Relaxed structures from a DFT study of an adlayer of N(CH3)2 on Si-terminated TaSi2(10-12)

They can include metastable forms and reference structures, such as a clean host or a free molecule. Learned potentials proposed many of the starting structures, and made any amorphous part.

A slab (C2H6NSi60Ta27), relaxed in rev-vdW-DF2 with the first 45 atoms held:
96
Lattice="14.3049 0 0 -4.6427 10.6756 0 0 0 25" pbc="T T F"
Si 10.787 1.638 6
Si 6.519 2.264 6.038
Si -0.298 5.197 6
Si 9.74 5.822 6.038
Si 2.923 8.755 6
Si -1.344 9.381 6.038
Si 13.721 0.529 6.488
Si 2.636 4.087 6.488
Si 5.857 7.646 6.488
Ta 8.317 0.564 6.88
Si 4.068 1.101 6.86
Ta 11.538 4.123 6.88
Si 7.289 4.66 6.86
Ta 0.454 7.681 6.88
Si 10.509 8.218 6.86
Ta 0.257 3.004 7.31
Ta 3.478 6.563 7.31
Ta 6.698 10.121 7.31
Ta 1.67 0.107 7.74
Ta 4.891 3.665 7.74
Ta 8.112 7.224 7.74
Si 9.069 3.049 7.759
Si -2.015 6.607 7.759
Si 1.205 10.166 7.759
Si 12.182 1.921 8.132
Si 1.098 5.48 8.132
Si 4.319 9.038 8.132
Si 6.761 2.045 8.581
Si 2.493 2.671 8.62
Si 9.981 5.604 8.581
Si 5.714 6.229 8.62
Si -1.103 9.162 8.581
Si 8.935 9.788 8.62
Si 9.695 0.936 9.069
Si -1.389 4.494 9.069
Si 1.831 8.053 9.069
Si 0.042 1.508 9.442
Si 3.263 5.067 9.442
Si 6.483 8.625 9.442
Ta 4.291 0.971 9.461
Ta 7.512 4.53 9.461
Ta 10.733 8.088 9.461
Ta 10.536 3.411 9.891
Ta -0.548 6.97 9.891
Ta 2.672 10.528 9.891
Ta 11.947 0.514 10.298
Si 5.045 3.445 10.305
Ta 0.86 4.074 10.303
Si 8.271 6.998 10.306
Ta 4.087 7.634 10.303
Si -2.822 10.554 10.308
Si 8.17 2.325 10.707
Si 11.398 5.885 10.698
Si 0.319 9.434 10.7
Si 4.911 10.186 11.148
Si 2.701 2.46 11.21
Si 12.778 3.078 11.17
Si 1.695 6.64 11.182
Si 5.92 6.025 11.262
Si 9.145 9.574 11.255
Si 5.66 1.365 11.737
Si 8.868 4.919 11.707
Si -2.223 8.478 11.717
Ta 0.289 1.405 12.023
Ta 3.508 4.968 12.016
Ta 6.738 8.52 12.014
Si 10.389 1.922 12.189
Si -0.687 5.469 12.207
Si 2.527 9.048 12.207
Ta 3.295 0.251 12.392
Ta 6.536 3.798 12.37
Ta 9.758 7.346 12.385
Ta 11.124 4.456 12.832
Ta 0.035 7.992 12.824
Si 12.214 0.276 12.93
Ta 7.927 0.894 12.906
Si 1.146 3.796 12.948
Si 4.345 7.399 12.942
Si 4.053 2.7 13.216
Si 7.382 6.217 13.236
Si -3.715 9.781 13.241
Si 5.057 9.842 13.534
Si 12.769 2.651 13.577
Si 8.854 3.33 13.62
Si 1.631 6.144 13.581
Si -2.229 6.857 13.614
Si 0.875 10.338 13.583
N 6.68 0.37 14.826
H 5.86 2.326 15.063
H 2.767 9.065 15.179
C 6.254 1.508 15.676
C 2.541 9.982 15.738
H 7.127 1.884 16.233
H 3.457 10.336 16.236
H 5.474 1.185 16.388
H 1.776 9.75 16.499

A slab (C2H6NSi60Ta27), relaxed in rev-vdW-DF2 with the first 45 atoms held:
96
Lattice="14.3049 0 0 -4.6427 10.6756 0 0 0 25" pbc="T T F"
Si 10.787 1.638 6
Si 6.519 2.264 6.038
Si -0.298 5.197 6
Si 9.74 5.822 6.038
Si 2.923 8.755 6
Si -1.344 9.381 6.038
Si 13.721 0.529 6.488
Si 2.636 4.087 6.488
Si 5.857 7.646 6.488
Ta 8.317 0.564 6.88
Si 4.068 1.101 6.86
Ta 11.538 4.123 6.88
Si 7.289 4.66 6.86
Ta 0.454 7.681 6.88
Si 10.509 8.218 6.86
Ta 0.257 3.004 7.31
Ta 3.478 6.563 7.31
Ta 6.698 10.121 7.31
Ta 1.67 0.107 7.74
Ta 4.891 3.665 7.74
Ta 8.112 7.224 7.74
Si 9.069 3.049 7.759
Si -2.015 6.607 7.759
Si 1.205 10.166 7.759
Si 12.182 1.921 8.132
Si 1.098 5.48 8.132
Si 4.319 9.038 8.132
Si 6.761 2.045 8.581
Si 2.493 2.671 8.62
Si 9.981 5.604 8.581
Si 5.714 6.229 8.62
Si -1.103 9.162 8.581
Si 8.935 9.788 8.62
Si 9.695 0.936 9.069
Si -1.389 4.494 9.069
Si 1.831 8.053 9.069
Si 0.042 1.508 9.442
Si 3.263 5.067 9.442
Si 6.483 8.625 9.442
Ta 4.291 0.971 9.461
Ta 7.512 4.53 9.461
Ta 10.733 8.088 9.461
Ta 10.536 3.411 9.891
Ta -0.548 6.97 9.891
Ta 2.672 10.528 9.891
Ta 11.948 0.515 10.299
Si 5.047 3.44 10.31
Ta 0.871 4.087 10.333
Si 8.261 6.996 10.307
Ta 4.083 7.629 10.299
Si -2.821 10.559 10.311
Si 8.179 2.325 10.696
Si 11.391 5.887 10.697
Si 0.314 9.442 10.708
Si 2.724 2.445 11.226
Si 12.78 3.085 11.182
Si 1.711 6.7 11.173
Si 9.14 9.573 11.248
Si 4.915 10.198 11.164
Si 5.93 6.014 11.252
Si 5.654 1.363 11.7
Si 8.867 4.918 11.716
Si -2.21 8.478 11.707
Ta 0.28 1.392 12.029
Ta 3.517 4.963 12.022
Ta 6.727 8.524 12.021
Si 10.401 1.927 12.203
Si -0.692 5.479 12.208
Si 2.54 9.046 12.203
Ta 3.321 0.226 12.385
Ta 6.543 3.787 12.386
Ta 9.752 7.35 12.375
Ta 7.914 0.918 12.842
Ta 11.13 4.469 12.841
Si 12.205 0.247 12.941
Si 4.373 7.385 12.921
Ta 0.036 8.032 12.898
Si 1.17 3.687 12.964
Si 4.148 2.664 13.239
Si 7.367 6.22 13.242
Si -3.717 9.773 13.232
Si 1.564 5.95 13.455
Si 12.7 2.596 13.577
Si 8.86 3.312 13.619
Si -2.278 6.893 13.591
Si 4.937 9.795 13.563
Si 0.994 10.465 13.607
N 1.039 6.975 14.849
H 2.694 8.314 14.989
H -0.502 5.546 15.258
C 2.002 7.77 15.642
C 0.145 6.252 15.794
H -0.487 6.979 16.327
H 2.589 7.113 16.308
H 1.446 8.497 16.253
H 0.752 5.69 16.525

A slab (C2H6NSi60Ta27), relaxed in rev-vdW-DF2 with the first 45 atoms held:
96
Lattice="14.3049 0 0 -4.6427 10.6756 0 0 0 25" pbc="T T F"
Si 10.787 1.638 6
Si 6.519 2.264 6.038
Si -0.298 5.197 6
Si 9.74 5.822 6.038
Si 2.923 8.755 6
Si -1.344 9.381 6.038
Si 13.721 0.529 6.488
Si 2.636 4.087 6.488
Si 5.857 7.646 6.488
Ta 8.317 0.564 6.88
Si 4.068 1.101 6.86
Ta 11.538 4.123 6.88
Si 7.289 4.66 6.86
Ta 0.454 7.681 6.88
Si 10.509 8.218 6.86
Ta 0.257 3.004 7.31
Ta 3.478 6.563 7.31
Ta 6.698 10.121 7.31
Ta 1.67 0.107 7.74
Ta 4.891 3.665 7.74
Ta 8.112 7.224 7.74
Si 9.069 3.049 7.759
Si -2.015 6.607 7.759
Si 1.205 10.166 7.759
Si 12.182 1.921 8.132
Si 1.098 5.48 8.132
Si 4.319 9.038 8.132
Si 6.761 2.045 8.581
Si 2.493 2.671 8.62
Si 9.981 5.604 8.581
Si 5.714 6.229 8.62
Si -1.103 9.162 8.581
Si 8.935 9.788 8.62
Si 9.695 0.936 9.069
Si -1.389 4.494 9.069
Si 1.831 8.053 9.069
Si 0.042 1.508 9.442
Si 3.263 5.067 9.442
Si 6.483 8.625 9.442
Ta 4.291 0.971 9.461
Ta 7.512 4.53 9.461
Ta 10.733 8.088 9.461
Ta 10.536 3.411 9.891
Ta -0.548 6.97 9.891
Ta 2.672 10.528 9.891
Ta 11.947 0.515 10.306
Si 5.049 3.439 10.309
Ta 0.863 4.075 10.302
Si 8.273 7.017 10.312
Ta 4.085 7.639 10.304
Si -2.814 10.561 10.313
Si 8.186 2.301 10.724
Si 11.404 5.883 10.703
Si 0.317 9.444 10.694
Si 12.774 3.082 11.175
Si 1.693 6.646 11.176
Si 4.909 10.22 11.187
Si 2.704 2.462 11.257
Si 5.915 6.026 11.252
Si 9.151 9.591 11.265
Si 8.899 4.962 11.644
Si 5.691 1.357 11.724
Si -2.211 8.486 11.714
Ta 0.296 1.419 12.023
Ta 3.508 4.972 12.022
Ta 6.735 8.531 12.013
Si 10.374 1.96 12.2
Si -0.684 5.487 12.214
Si 2.538 9.055 12.21
Ta 3.347 0.235 12.377
Ta 6.573 3.813 12.359
Ta 9.771 7.369 12.385
Ta 0.053 8.038 12.839
Si 12.2 0.292 12.94
Si 1.125 3.826 12.943
Ta 11.124 4.483 12.854
Si 4.359 7.339 12.945
Ta 7.945 0.935 12.969
Si 4.181 2.675 13.22
Si 7.399 6.218 13.222
Si -3.704 9.796 13.246
Si 12.812 2.688 13.577
Si 1.671 6.201 13.576
Si -2.215 6.879 13.621
Si 4.882 9.661 13.56
Si 0.996 10.419 13.637
Si 8.831 3.412 13.724
N 8.466 2.053 14.952
H 10.498 1.46 15.165
H 6.472 2.732 15.272
C 9.6 1.594 15.78
C 7.316 2.326 15.846
H 9.348 0.63 16.252
H 6.992 1.387 16.321
H 9.819 2.336 16.568
H 7.603 3.053 16.626

A slab (C4H12N2Si60Ta27), relaxed in rev-vdW-DF2 with the first 45 atoms held:
105
Lattice="14.3049 0 0 -4.6427 10.6756 0 0 0 25" pbc="T T F"
Si 10.787 1.638 6
Si 6.519 2.264 6.038
Si -0.298 5.197 6
Si 9.74 5.822 6.038
Si 2.923 8.755 6
Si -1.344 9.381 6.038
Si 13.721 0.529 6.488
Si 2.636 4.087 6.488
Si 5.857 7.646 6.488
Ta 8.317 0.564 6.88
Si 4.068 1.101 6.86
Ta 11.538 4.123 6.88
Si 7.289 4.66 6.86
Ta 0.454 7.681 6.88
Si 10.509 8.218 6.86
Ta 0.257 3.004 7.31
Ta 3.478 6.563 7.31
Ta 6.698 10.121 7.31
Ta 1.67 0.107 7.74
Ta 4.891 3.665 7.74
Ta 8.112 7.224 7.74
Si 9.069 3.049 7.759
Si -2.015 6.607 7.759
Si 1.205 10.166 7.759
Si 12.182 1.921 8.132
Si 1.098 5.48 8.132
Si 4.319 9.038 8.132
Si 6.761 2.045 8.581
Si 2.493 2.671 8.62
Si 9.981 5.604 8.581
Si 5.714 6.229 8.62
Si -1.103 9.162 8.581
Si 8.935 9.788 8.62
Si 9.695 0.936 9.069
Si -1.389 4.494 9.069
Si 1.831 8.053 9.069
Si 0.042 1.508 9.442
Si 3.263 5.067 9.442
Si 6.483 8.625 9.442
Ta 4.291 0.971 9.461
Ta 7.512 4.53 9.461
Ta 10.733 8.088 9.461
Ta 10.536 3.411 9.891
Ta -0.548 6.97 9.891
Ta 2.672 10.528 9.891
Ta 11.946 0.518 10.303
Si 5.047 3.435 10.302
Ta 0.865 4.076 10.299
Si 8.262 6.999 10.3
Ta 4.081 7.634 10.299
Si -2.813 10.558 10.298
Si 8.182 2.317 10.701
Si 11.397 5.872 10.713
Si 0.304 9.443 10.708
Si 12.775 3.068 11.15
Si 1.69 6.62 11.141
Si 5.923 6.018 11.21
Si 9.139 9.585 11.218
Si 4.915 10.19 11.175
Si 2.7 2.466 11.258
Si 5.637 1.364 11.713
Si 8.871 4.926 11.74
Si -2.205 8.483 11.733
Ta 0.297 1.403 12.007
Ta 3.516 4.958 12.017
Ta 6.731 8.526 12.018
Si 10.382 1.918 12.205
Si -0.712 5.485 12.196
Si 2.519 9.024 12.185
Ta 3.309 0.24 12.368
Ta 6.513 3.808 12.389
Ta 9.735 7.375 12.375
Ta 7.887 0.863 12.816
Si 12.216 0.274 12.945
Si 1.121 3.862 12.931
Ta 11.133 4.42 12.886
Si 4.373 7.374 12.933
Ta 0.055 8.004 12.9
Si 4.148 2.657 13.241
Si 7.273 6.255 13.222
Si -3.801 9.81 13.215
Si 12.903 2.686 13.536
Si 1.853 6.31 13.531
Si 8.744 3.212 13.573
Si -2.345 6.792 13.589
Si 4.874 9.728 13.581
Si 0.984 10.434 13.621
N 9.888 3.908 14.839
N -1.182 7.51 14.835
H 9.062 5.857 15.09
H -2 9.465 15.075
H 10.627 1.928 15.168
H -0.45 5.53 15.178
C 10.392 2.837 15.738
C 9.449 5.03 15.696
C -0.665 6.449 15.739
C -1.593 8.65 15.685
H 11.305 3.187 16.245
H 0.26 6.801 16.223
H -0.711 9.031 16.225
H 10.314 5.398 16.273
H 8.662 4.7 16.398
H -2.359 8.332 16.415
H 9.626 2.589 16.493
H -1.416 6.221 16.517

A slab (C4H12N2Si60Ta27), relaxed in rev-vdW-DF2 with the first 45 atoms held:
105
Lattice="14.3049 0 0 -4.6427 10.6756 0 0 0 25" pbc="T T F"
Si 10.787 1.638 6
Si 6.519 2.264 6.038
Si -0.298 5.197 6
Si 9.74 5.822 6.038
Si 2.923 8.755 6
Si -1.344 9.381 6.038
Si 13.721 0.529 6.488
Si 2.636 4.087 6.488
Si 5.857 7.646 6.488
Ta 8.317 0.564 6.88
Si 4.068 1.101 6.86
Ta 11.538 4.123 6.88
Si 7.289 4.66 6.86
Ta 0.454 7.681 6.88
Si 10.509 8.218 6.86
Ta 0.257 3.004 7.31
Ta 3.478 6.563 7.31
Ta 6.698 10.121 7.31
Ta 1.67 0.107 7.74
Ta 4.891 3.665 7.74
Ta 8.112 7.224 7.74
Si 9.069 3.049 7.759
Si -2.015 6.607 7.759
Si 1.205 10.166 7.759
Si 12.182 1.921 8.132
Si 1.098 5.48 8.132
Si 4.319 9.038 8.132
Si 6.761 2.045 8.581
Si 2.493 2.671 8.62
Si 9.981 5.604 8.581
Si 5.714 6.229 8.62
Si -1.103 9.162 8.581
Si 8.935 9.788 8.62
Si 9.695 0.936 9.069
Si -1.389 4.494 9.069
Si 1.831 8.053 9.069
Si 0.042 1.508 9.442
Si 3.263 5.067 9.442
Si 6.483 8.625 9.442
Ta 4.291 0.971 9.461
Ta 7.512 4.53 9.461
Ta 10.733 8.088 9.461
Ta 10.536 3.411 9.891
Ta -0.548 6.97 9.891
Ta 2.672 10.528 9.891
Ta 11.948 0.518 10.302
Si 5.042 3.434 10.304
Ta 0.869 4.087 10.33
Si 8.26 6.999 10.299
Ta 4.078 7.63 10.302
Si -2.816 10.556 10.304
Si 8.182 2.317 10.698
Si 11.382 5.887 10.709
Si 0.312 9.442 10.709
Si 2.726 2.443 11.219
Si 12.78 3.077 11.157
Si 5.93 6.016 11.203
Si 1.71 6.689 11.166
Si 9.138 9.581 11.249
Si 4.916 10.193 11.17
Si 5.645 1.364 11.705
Si 8.879 4.925 11.739
Si -2.212 8.479 11.7
Ta 0.289 1.387 12.022
Ta 3.521 4.959 12.021
Ta 6.728 8.523 12.016
Si 10.389 1.932 12.196
Si -0.705 5.473 12.182
Si 2.532 9.029 12.203
Ta 3.315 0.225 12.383
Ta 6.514 3.809 12.388
Ta 9.742 7.36 12.359
Ta 7.901 0.88 12.824
Si 12.198 0.255 12.943
Ta 11.145 4.448 12.909
Si 4.389 7.359 12.929
Ta 0.026 8.014 12.889
Si 1.185 3.684 12.959
Si 4.135 2.662 13.242
Si 7.265 6.252 13.221
Si -3.714 9.766 13.229
Si 1.564 5.944 13.45
Si 12.821 2.631 13.532
Si 8.729 3.225 13.578
Si -2.291 6.908 13.589
Si 4.889 9.735 13.566
Si 0.988 10.447 13.601
N 9.89 3.922 14.831
N 1.024 6.96 14.848
H 2.671 8.305 14.995
H 9.088 5.886 15.061
H 10.585 1.93 15.186
H -0.508 5.522 15.24
C 1.974 7.764 15.645
C 10.373 2.851 15.744
C 9.468 5.062 15.676
C 0.133 6.229 15.783
H 11.294 3.188 16.245
H 10.342 5.431 16.239
H 1.408 8.496 16.244
H -0.506 6.951 16.316
H 2.553 7.115 16.325
H 8.681 4.749 16.385
H 9.601 2.631 16.503
H 0.739 5.667 16.516

A slab (C4H12N2Si60Ta27), relaxed in rev-vdW-DF2 with the first 45 atoms held:
105
Lattice="14.3049 0 0 -4.6427 10.6756 0 0 0 25" pbc="T T F"
Si 10.787 1.638 6
Si 6.519 2.264 6.038
Si -0.298 5.197 6
Si 9.74 5.822 6.038
Si 2.923 8.755 6
Si -1.344 9.381 6.038
Si 13.721 0.529 6.488
Si 2.636 4.087 6.488
Si 5.857 7.646 6.488
Ta 8.317 0.564 6.88
Si 4.068 1.101 6.86
Ta 11.538 4.123 6.88
Si 7.289 4.66 6.86
Ta 0.454 7.681 6.88
Si 10.509 8.218 6.86
Ta 0.257 3.004 7.31
Ta 3.478 6.563 7.31
Ta 6.698 10.121 7.31
Ta 1.67 0.107 7.74
Ta 4.891 3.665 7.74
Ta 8.112 7.224 7.74
Si 9.069 3.049 7.759
Si -2.015 6.607 7.759
Si 1.205 10.166 7.759
Si 12.182 1.921 8.132
Si 1.098 5.48 8.132
Si 4.319 9.038 8.132
Si 6.761 2.045 8.581
Si 2.493 2.671 8.62
Si 9.981 5.604 8.581
Si 5.714 6.229 8.62
Si -1.103 9.162 8.581
Si 8.935 9.788 8.62
Si 9.695 0.936 9.069
Si -1.389 4.494 9.069
Si 1.831 8.053 9.069
Si 0.042 1.508 9.442
Si 3.263 5.067 9.442
Si 6.483 8.625 9.442
Ta 4.291 0.971 9.461
Ta 7.512 4.53 9.461
Ta 10.733 8.088 9.461
Ta 10.536 3.411 9.891
Ta -0.548 6.97 9.891
Ta 2.672 10.528 9.891
Ta 11.948 0.518 10.305
Si 5.047 3.451 10.307
Ta 0.862 4.079 10.301
Si 8.269 7.005 10.306
Ta 4.079 7.631 10.308
Si -2.809 10.553 10.302
Si 8.185 2.315 10.706
Si 11.393 5.884 10.706
Si 0.32 9.419 10.727
Si 12.775 3.074 11.15
Si 2.699 2.466 11.243
Si 5.931 6.034 11.214
Si 1.688 6.654 11.186
Si 4.911 10.195 11.186
Si 9.146 9.586 11.26
Si 5.67 1.404 11.647
Si 8.885 4.933 11.737
Si -2.175 8.475 11.72
Ta 0.298 1.405 12.013
Ta 3.517 4.967 12.011
Ta 6.741 8.536 12.015
Si 10.39 1.931 12.207
Si -0.693 5.488 12.19
Si 2.505 9.056 12.195
Ta 3.343 0.256 12.359
Ta 6.52 3.832 12.39
Ta 9.779 7.361 12.363
Ta 7.886 0.881 12.842
Si 12.21 0.277 12.943
Si 1.149 3.777 12.935
Ta 11.153 4.454 12.904
Si 4.36 7.378 12.946
Ta 0.071 8.026 12.96
Si 4.169 2.659 13.225
Si 7.275 6.269 13.225
Si -3.676 9.782 13.221
Si 12.899 2.702 13.534
Si 8.737 3.229 13.581
Si 1.656 6.091 13.561
Si -2.236 6.869 13.637
Si 4.894 9.735 13.582
Si 0.947 10.517 13.718
N 9.905 3.923 14.827
N 0.595 9.147 14.944
H 9.092 5.88 15.069
H 10.621 1.937 15.17
H 2.629 8.563 15.15
H -1.4 9.821 15.277
C 10.402 2.853 15.733
C 9.481 5.058 15.68
C 1.735 8.698 15.77
C -0.548 9.422 15.844
H 11.321 3.197 16.233
H 10.353 5.427 16.242
H 1.491 7.736 16.251
H -0.866 8.485 16.329
H 8.697 4.736 16.387
H 9.635 2.623 16.493
H 1.954 9.448 16.55
H -0.258 10.157 16.617

A slab (C4H12N2Si60Ta27), relaxed in rev-vdW-DF2 with the first 45 atoms held:
105
Lattice="14.3049 0 0 -4.6427 10.6756 0 0 0 25" pbc="T T F"
Si 10.787 1.638 6
Si 6.519 2.264 6.038
Si -0.298 5.197 6
Si 9.74 5.822 6.038
Si 2.923 8.755 6
Si -1.344 9.381 6.038
Si 13.721 0.529 6.488
Si 2.636 4.087 6.488
Si 5.857 7.646 6.488
Ta 8.317 0.564 6.88
Si 4.068 1.101 6.86
Ta 11.538 4.123 6.88
Si 7.289 4.66 6.86
Ta 0.454 7.681 6.88
Si 10.509 8.218 6.86
Ta 0.257 3.004 7.31
Ta 3.478 6.563 7.31
Ta 6.698 10.121 7.31
Ta 1.67 0.107 7.74
Ta 4.891 3.665 7.74
Ta 8.112 7.224 7.74
Si 9.069 3.049 7.759
Si -2.015 6.607 7.759
Si 1.205 10.166 7.759
Si 12.182 1.921 8.132
Si 1.098 5.48 8.132
Si 4.319 9.038 8.132
Si 6.761 2.045 8.581
Si 2.493 2.671 8.62
Si 9.981 5.604 8.581
Si 5.714 6.229 8.62
Si -1.103 9.162 8.581
Si 8.935 9.788 8.62
Si 9.695 0.936 9.069
Si -1.389 4.494 9.069
Si 1.831 8.053 9.069
Si 0.042 1.508 9.442
Si 3.263 5.067 9.442
Si 6.483 8.625 9.442
Ta 4.291 0.971 9.461
Ta 7.512 4.53 9.461
Ta 10.733 8.088 9.461
Ta 10.536 3.411 9.891
Ta -0.548 6.97 9.891
Ta 2.672 10.528 9.891
Ta 11.948 0.515 10.301
Si 5.064 3.444 10.312
Ta 0.87 4.071 10.283
Si 8.263 6.997 10.303
Ta 4.085 7.627 10.289
Si -2.803 10.565 10.33
Si 8.177 2.325 10.693
Si 11.397 5.877 10.695
Si 0.305 9.447 10.707
Si 1.681 6.629 11.138
Si 12.771 3.085 11.177
Si 5.929 6.014 11.246
Si 9.151 9.58 11.204
Si 4.926 10.197 11.161
Si 2.67 2.438 11.29
Si 8.857 4.926 11.719
Si -2.207 8.497 11.743
Si 5.623 1.357 11.773
Ta 0.261 1.414 12.006
Ta 3.495 4.984 12.004
Ta 6.736 8.517 12.022
Si 2.579 8.999 12.129
Si 10.404 1.909 12.202
Si -0.727 5.498 12.188
Ta 6.548 3.79 12.392
Ta 9.734 7.375 12.388
Ta 3.332 0.231 12.462
Ta 7.916 0.887 12.817
Ta 11.112 4.437 12.819
Si 12.226 0.244 12.947
Si 1.046 3.892 12.884
Si 4.377 7.386 12.929
Ta 0.062 7.99 12.898
Si 4.153 2.806 13.202
Si -3.842 9.824 13.238
Si 7.352 6.22 13.25
Si 1.874 6.315 13.538
Si 1.107 10.282 13.546
Si 12.701 2.589 13.582
Si 8.859 3.289 13.603
Si -2.357 6.775 13.583
Si 4.913 9.758 13.572
N 3.575 1.696 14.554
H 1.458 1.968 14.626
N -1.178 7.454 14.826
H -0.455 5.467 15.14
H -1.986 9.405 15.084
H 5.631 1.55 15.168
C 2.319 1.936 15.298
C 4.622 1.559 15.601
C -0.676 6.374 15.718
C -1.588 8.582 15.69
H 2.371 2.885 15.864
H 2.171 1.109 16.013
H 4.47 0.627 16.169
H 0.243 6.717 16.218
H -0.705 8.943 16.243
H 4.561 2.415 16.297
H -2.361 8.259 16.41
H -1.44 6.13 16.477

A slab (C6H18N3Si60Ta27), relaxed in rev-vdW-DF2 with the first 45 atoms held:
114
Lattice="14.3049 0 0 -4.6427 10.6756 0 0 0 25" pbc="T T F"
Si 10.787 1.638 6
Si 6.519 2.264 6.038
Si -0.298 5.197 6
Si 9.74 5.822 6.038
Si 2.923 8.755 6
Si -1.344 9.381 6.038
Si 13.721 0.529 6.488
Si 2.636 4.087 6.488
Si 5.857 7.646 6.488
Ta 8.317 0.564 6.88
Si 4.068 1.101 6.86
Ta 11.538 4.123 6.88
Si 7.289 4.66 6.86
Ta 0.454 7.681 6.88
Si 10.509 8.218 6.86
Ta 0.257 3.004 7.31
Ta 3.478 6.563 7.31
Ta 6.698 10.121 7.31
Ta 1.67 0.107 7.74
Ta 4.891 3.665 7.74
Ta 8.112 7.224 7.74
Si 9.069 3.049 7.759
Si -2.015 6.607 7.759
Si 1.205 10.166 7.759
Si 12.182 1.921 8.132
Si 1.098 5.48 8.132
Si 4.319 9.038 8.132
Si 6.761 2.045 8.581
Si 2.493 2.671 8.62
Si 9.981 5.604 8.581
Si 5.714 6.229 8.62
Si -1.103 9.162 8.581
Si 8.935 9.788 8.62
Si 9.695 0.936 9.069
Si -1.389 4.494 9.069
Si 1.831 8.053 9.069
Si 0.042 1.508 9.442
Si 3.263 5.067 9.442
Si 6.483 8.625 9.442
Ta 4.291 0.971 9.461
Ta 7.512 4.53 9.461
Ta 10.733 8.088 9.461
Ta 10.536 3.411 9.891
Ta -0.548 6.97 9.891
Ta 2.672 10.528 9.891
Ta 11.947 0.52 10.298
Si 5.047 3.437 10.294
Ta 0.863 4.079 10.298
Si 8.268 6.996 10.294
Ta 4.084 7.637 10.298
Si -2.816 10.554 10.294
Si 8.176 2.313 10.714
Si 11.397 5.872 10.714
Si 0.313 9.43 10.714
Si 12.773 3.058 11.142
Si 1.689 6.617 11.142
Si 4.91 10.176 11.142
Si 2.697 2.468 11.219
Si 5.918 6.026 11.219
Si 9.139 9.585 11.218
Si 5.647 1.369 11.737
Si 8.867 4.928 11.737
Si -2.217 8.486 11.737
Ta 0.295 1.401 12.01
Ta 3.516 4.96 12.01
Ta 6.737 8.518 12.01
Si 10.366 1.916 12.194
Si -0.719 5.475 12.194
Si 2.502 9.033 12.194
Ta 3.29 0.258 12.373
Ta 6.51 3.816 12.373
Ta 9.731 7.375 12.373
Si 12.216 0.31 12.928
Ta 7.902 0.855 12.882
Si 1.132 3.868 12.928
Ta 11.123 4.413 12.882
Si 4.353 7.427 12.928
Ta 0.039 7.972 12.882
Si 4.061 2.69 13.223
Si 7.283 6.248 13.222
Si -3.802 9.807 13.222
Si 12.957 2.754 13.535
Si 1.872 6.311 13.535
Si 5.092 9.87 13.534
Si 8.742 3.223 13.584
Si -2.343 6.78 13.584
Si 0.878 10.339 13.584
N 6.671 0.372 14.848
N 9.892 3.932 14.848
N -1.193 7.49 14.848
H 5.845 2.32 15.106
H 9.066 5.879 15.105
H -2.019 9.437 15.105
H 10.641 1.956 15.168
H -0.443 5.515 15.168
H 2.779 9.073 15.167
C 6.248 1.497 15.708
C 10.417 2.867 15.739
C 9.469 5.057 15.708
C -0.667 6.425 15.739
C -1.616 8.615 15.707
C 2.554 9.983 15.739
H 11.34 3.22 16.226
H 0.257 6.779 16.225
H 3.478 10.336 16.225
H 7.124 1.871 16.265
H 10.345 5.431 16.265
H -0.74 8.99 16.264
H 5.477 1.168 16.428
H 8.698 4.728 16.428
H -2.386 8.286 16.428
H 9.669 2.622 16.516
H -1.414 6.181 16.517
H 1.806 9.738 16.516
